Relaxed structures: Fd-3m Si(111) on Fm-3m CaF2(111)

7 cells of Si(111) on 7 of CaF2(111), with [1-32] along [2-31]; the film is strained by −0.1% and −0.1% in the plane and +0.1% along its normal. The learned potential PET-MAD placed the film on the substrate, for up to three pairs of terminations. DFT then relaxed up to 6 Å on each side of the interface, with the rest of the substrate held and the rest of the film rigid, and the same atoms of each slab alone.

The interface (Ca42F84H7Si112), relaxed in r2SCAN+rVV10:
245
Lattice="-1.9187 9.9698 0 -7.6747 -6.6465 0 0 0 57.6" pbc="T T F"
F -5.752 -3.321 6.839
F -7.67 0.002 6.839
F -3.833 0.002 6.839
F -9.589 3.325 6.839
F -5.752 3.325 6.839
F -1.914 3.325 6.839
F -3.833 6.649 6.839
Ca -7.673 -2.217 7.648
Ca -3.835 -2.217 7.648
Ca -5.754 1.106 7.648
Ca -1.917 1.106 7.648
Ca -7.673 4.429 7.648
Ca -3.835 4.429 7.648
Ca -1.917 7.753 7.648
F -7.67 -4.431 8.438
F -5.752 -1.108 8.438
F -1.914 -1.108 8.438
F -7.67 2.216 8.438
F -3.833 2.216 8.438
F -5.752 5.539 8.438
F -1.914 5.539 8.438
F -7.674 -2.216 9.98
F -3.837 -2.216 9.98
F -5.756 1.107 9.98
F -1.918 1.107 9.98
F -7.674 4.431 9.98
F -3.837 4.43 9.98
F -1.918 7.754 9.98
Ca -7.678 -4.432 10.764
Ca -5.76 -1.108 10.764
Ca -1.922 -1.108 10.764
Ca -7.678 2.215 10.764
Ca -3.841 2.215 10.764
Ca -5.76 5.538 10.764
Ca -1.922 5.538 10.764
F -5.756 -3.325 11.553
F -7.675 -0.002 11.553
F -3.837 -0.002 11.553
F -5.756 3.322 11.553
F -1.919 3.322 11.553
F -3.837 6.645 11.553
F -1.919 9.968 11.553
F -7.675 -4.431 13.124
F -5.756 -1.108 13.124
F -1.919 -1.108 13.124
F -7.675 2.216 13.124
F -3.837 2.216 13.124
F -5.756 5.539 13.124
F -1.919 5.539 13.124
Ca -5.756 -3.323 13.907
Ca -7.675 0 13.907
Ca -3.837 0 13.907
Ca 0 0 13.907
Ca -5.756 3.323 13.907
Ca -1.919 3.323 13.907
Ca -3.837 6.646 13.907
F -7.675 -2.216 14.691
F -3.837 -2.216 14.691
F -5.756 1.108 14.691
F -1.919 1.108 14.691
F -7.675 4.431 14.691
F -3.837 4.431 14.691
F -1.919 7.754 14.691
F -5.756 -3.323 16.257
F -7.675 0 16.257
F -3.837 0 16.257
F 0 0 16.257
F -5.756 3.323 16.257
F -1.919 3.323 16.257
F -3.837 6.646 16.257
Ca -7.675 -2.216 17.04
Ca -3.837 -2.216 17.04
Ca -5.756 1.108 17.04
Ca -1.919 1.108 17.04
Ca -7.675 4.431 17.04
Ca -3.837 4.431 17.04
Ca -1.919 7.754 17.04
F -7.675 -4.431 17.824
F -5.756 -1.108 17.824
F -1.919 -1.108 17.824
F -7.675 2.216 17.824
F -3.837 2.216 17.824
F -5.756 5.539 17.824
F -1.919 5.539 17.824
F -7.694 -2.186 19.372
F -3.853 -2.245 19.372
F -5.722 1.108 19.371
F -1.899 1.117 19.396
F -7.677 4.41 19.397
F -3.837 4.432 19.404
F -1.937 7.767 19.397
Ca -5.756 -1.107 20.116
Ca -7.691 -4.42 20.171
Ca -1.92 -1.127 20.172
Ca -7.658 2.224 20.171
Ca -3.775 2.199 20.196
Ca -5.801 5.493 20.197
Ca -1.936 5.602 20.197
F -5.829 -3.334 20.922
F -3.79 -0.057 20.922
F -7.649 0.069 20.922
F 0 0 20.961
F -5.684 3.214 20.96
F -1.86 3.44 20.96
F -3.969 6.641 20.964
F -5.755 -1.107 22.35
F -7.783 -4.565 22.607
F -1.749 -1.133 22.611
F -3.407 1.955 22.562
F -7.736 2.376 22.607
F -6.202 5.293 22.561
F -1.909 6.05 22.563
F -3.837 4.434 23.147
Ca -7.674 -6.646 23.323
Ca -5.837 -3.219 23.262
Ca -3.887 -0.121 23.267
Ca -7.544 0.018 23.265
Ca -5.614 3.212 23.274
Ca -1.895 3.5 23.276
Ca -4.003 6.582 23.279
F -3.894 -2.265 23.64
F -7.691 -2.143 23.631
F -5.686 1.084 23.64
F -6.356 -5.093 24.822
F -1.998 0.374 24.822
F -8.918 1.41 24.82
Si -5.755 -1.1 26.274
Si -5.163 2.778 26.276
Si -1.739 4.112 26.275
Si -4.611 6.415 26.289
Si -6.293 -4.92 26.585
Si -2.18 0.344 26.586
Si -8.796 1.27 26.583
Si -4.861 -3.112 27.103
Si -7.951 -0.876 27.098
Si -4.459 0.684 27.105
Si -0.841 2.161 27.225
Si -7.306 2.981 27.22
Si -3.36 8.169 27.229
Si -3.838 4.435 27.256
Si -4.928 -3.174 29.498
Si -7.944 -0.775 29.491
Si -4.361 0.636 29.497
Si -0.803 2.059 29.579
Si -7.393 3.003 29.575
Si -3.823 4.434 29.581
Si -3.28 8.241 29.582
Si -7.112 -2.826 30.31
Si -3.569 -1.425 30.311
Si -6.553 0.939 30.311
Si -3.006 2.373 30.332
Si -9.579 3.328 30.345
Si -6.017 4.756 30.329
Si -2.452 6.174 30.333
Si -7.109 -2.848 32.683
Si -3.545 -1.424 32.683
Si -6.56 0.95 32.683
Si -2.997 2.374 32.683
Si -9.575 3.323 32.683
Si -6.012 4.748 32.683
Si -2.449 6.172 32.683
Si -6.286 -4.906 33.467
Si -5.738 -1.108 33.467
Si -2.175 0.317 33.467
Si -8.753 1.266 33.467
Si -5.19 2.69 33.467
Si -1.627 4.115 33.467
Si -4.642 6.488 33.467
Si -6.286 -4.906 35.821
Si -5.738 -1.108 35.821
Si -2.175 0.317 35.821
Si -8.753 1.266 35.821
Si -5.19 2.69 35.821
Si -1.627 4.115 35.821
Si -4.642 6.488 35.821
Si -4.916 -3.165 36.605
Si -7.931 -0.791 36.605
Si -4.368 0.633 36.605
Si -0.804 2.057 36.605
Si -7.383 3.007 36.605
Si -3.819 4.431 36.605
Si -3.271 8.229 36.605
Si -4.916 -3.165 38.959
Si -7.931 -0.791 38.959
Si -4.368 0.633 38.959
Si -0.804 2.057 38.959
Si -7.383 3.007 38.959
Si -3.819 4.431 38.959
Si -3.271 8.229 38.959
Si -7.109 -2.848 39.744
Si -3.545 -1.424 39.744
Si -6.56 0.95 39.744
Si -2.997 2.374 39.744
Si -9.575 3.323 39.744
Si -6.012 4.748 39.744
Si -2.449 6.172 39.744
Si -7.109 -2.848 42.097
Si -3.545 -1.424 42.097
Si -6.56 0.95 42.097
Si -2.997 2.374 42.097
Si -9.575 3.323 42.097
Si -6.012 4.748 42.097
Si -2.449 6.172 42.097
Si -6.286 -4.906 42.882
Si -5.738 -1.108 42.882
Si -2.175 0.317 42.882
Si -8.753 1.266 42.882
Si -5.19 2.69 42.882
Si -1.627 4.115 42.882
Si -4.642 6.488 42.882
Si -6.288 -4.896 45.229
Si -5.74 -1.098 45.229
Si -2.177 0.327 45.229
Si -8.755 1.276 45.229
Si -5.192 2.7 45.229
Si -1.628 4.125 45.229
Si -4.644 6.498 45.229
Si -4.916 -3.155 46.008
Si -7.931 -0.781 46.008
Si -4.368 0.643 46.008
Si -0.805 2.068 46.008
Si -7.383 3.017 46.008
Si -3.82 4.441 46.008
Si -3.271 8.239 46.008
Si -4.919 -3.154 48.357
Si -7.934 -0.781 48.357
Si -4.371 0.644 48.357
Si -0.808 2.068 48.357
Si -7.386 3.017 48.357
Si -3.823 4.442 48.357
Si -3.275 8.24 48.357
Si -7.661 -6.635 49.113
Si -7.113 -2.836 49.113
Si -3.549 -1.412 49.113
Si -6.564 0.962 49.113
Si -3.001 2.386 49.113
Si -6.016 4.76 49.113
Si -2.453 6.184 49.113
H -7.66 -6.631 50.607
H -7.112 -2.833 50.607
H -3.549 -1.408 50.607
H -6.564 0.965 50.607
H -3.001 2.39 50.607
H -6.016 4.763 50.607
H -2.452 6.188 50.607

The strained slab of Fd-3m Si(111) alone (H7Si112), relaxed in r2SCAN+rVV10:
119
Lattice="-1.9187 9.9698 0 -7.6747 -6.6465 0 0 0 38.4" pbc="T T F"
Si -6.292 -4.882 7.192
Si -5.745 -1.085 7.192
Si -2.182 0.339 7.193
Si -8.759 1.289 7.194
Si -5.196 2.713 7.193
Si -1.632 4.137 7.194
Si -4.647 6.511 7.194
Si -4.921 -3.143 7.803
Si -7.936 -0.769 7.802
Si -4.374 0.655 7.802
Si -0.809 2.079 7.802
Si -7.389 3.029 7.802
Si -3.825 4.453 7.802
Si -3.277 8.252 7.803
Si -4.927 -3.166 10.18
Si -7.942 -0.792 10.18
Si -4.378 0.632 10.179
Si -0.815 2.056 10.18
Si -7.393 3.006 10.179
Si -3.831 4.43 10.179
Si -3.282 8.228 10.18
Si -7.119 -2.849 10.953
Si -3.555 -1.425 10.953
Si -6.57 0.949 10.953
Si -3.007 2.374 10.953
Si -9.585 3.323 10.953
Si -6.022 4.747 10.953
Si -2.459 6.172 10.953
Si -7.121 -2.847 13.316
Si -3.557 -1.423 13.316
Si -6.572 0.951 13.316
Si -3.009 2.375 13.316
Si -9.587 3.324 13.316
Si -6.024 4.749 13.316
Si -2.461 6.173 13.316
Si -6.298 -4.905 14.1
Si -5.75 -1.107 14.1
Si -2.187 0.318 14.1
Si -8.765 1.267 14.1
Si -5.202 2.691 14.1
Si -1.639 4.116 14.1
Si -4.654 6.489 14.1
Si -6.298 -4.905 16.454
Si -5.75 -1.107 16.454
Si -2.187 0.318 16.454
Si -8.765 1.267 16.454
Si -5.202 2.691 16.454
Si -1.639 4.116 16.454
Si -4.654 6.489 16.454
Si -4.928 -3.164 17.238
Si -7.943 -0.79 17.238
Si -4.38 0.634 17.238
Si -0.816 2.058 17.238
Si -7.395 3.008 17.238
Si -3.831 4.432 17.238
Si -3.283 8.23 17.238
Si -4.928 -3.164 19.592
Si -7.943 -0.79 19.592
Si -4.38 0.634 19.592
Si -0.816 2.058 19.592
Si -7.395 3.008 19.592
Si -3.831 4.432 19.592
Si -3.283 8.23 19.592
Si -7.121 -2.847 20.376
Si -3.557 -1.423 20.376
Si -6.572 0.951 20.376
Si -3.009 2.375 20.376
Si -9.587 3.324 20.376
Si -6.024 4.749 20.376
Si -2.461 6.173 20.376
Si -7.121 -2.847 22.73
Si -3.557 -1.423 22.73
Si -6.572 0.951 22.73
Si -3.009 2.375 22.73
Si -9.587 3.324 22.73
Si -6.024 4.749 22.73
Si -2.461 6.173 22.73
Si -6.298 -4.905 23.514
Si -5.75 -1.107 23.514
Si -2.187 0.318 23.514
Si -8.765 1.267 23.514
Si -5.202 2.691 23.514
Si -1.639 4.116 23.514
Si -4.654 6.489 23.514
Si -6.3 -4.895 25.862
Si -5.752 -1.097 25.862
Si -2.189 0.327 25.862
Si -8.767 1.277 25.862
Si -5.204 2.701 25.862
Si -1.64 4.125 25.862
Si -4.655 6.499 25.862
Si -4.928 -3.154 26.641
Si -7.943 -0.78 26.641
Si -4.38 0.644 26.641
Si -0.817 2.069 26.641
Si -7.395 3.018 26.641
Si -3.832 4.442 26.641
Si -3.283 8.24 26.641
Si -4.931 -3.153 28.99
Si -7.946 -0.78 28.99
Si -4.383 0.645 28.99
Si -0.82 2.069 28.99
Si -7.398 3.018 28.99
Si -3.835 4.443 28.99
Si -3.287 8.241 28.99
Si -7.673 -6.634 29.746
Si -7.125 -2.836 29.746
Si -3.561 -1.411 29.746
Si -6.576 0.962 29.746
Si -3.013 2.387 29.746
Si -6.028 4.76 29.746
Si -2.465 6.185 29.746
H -7.672 -6.63 31.24
H -7.124 -2.832 31.24
H -3.561 -1.407 31.24
H -6.576 0.966 31.24
H -3.013 2.39 31.24
H -6.028 4.764 31.24
H -2.464 6.189 31.24
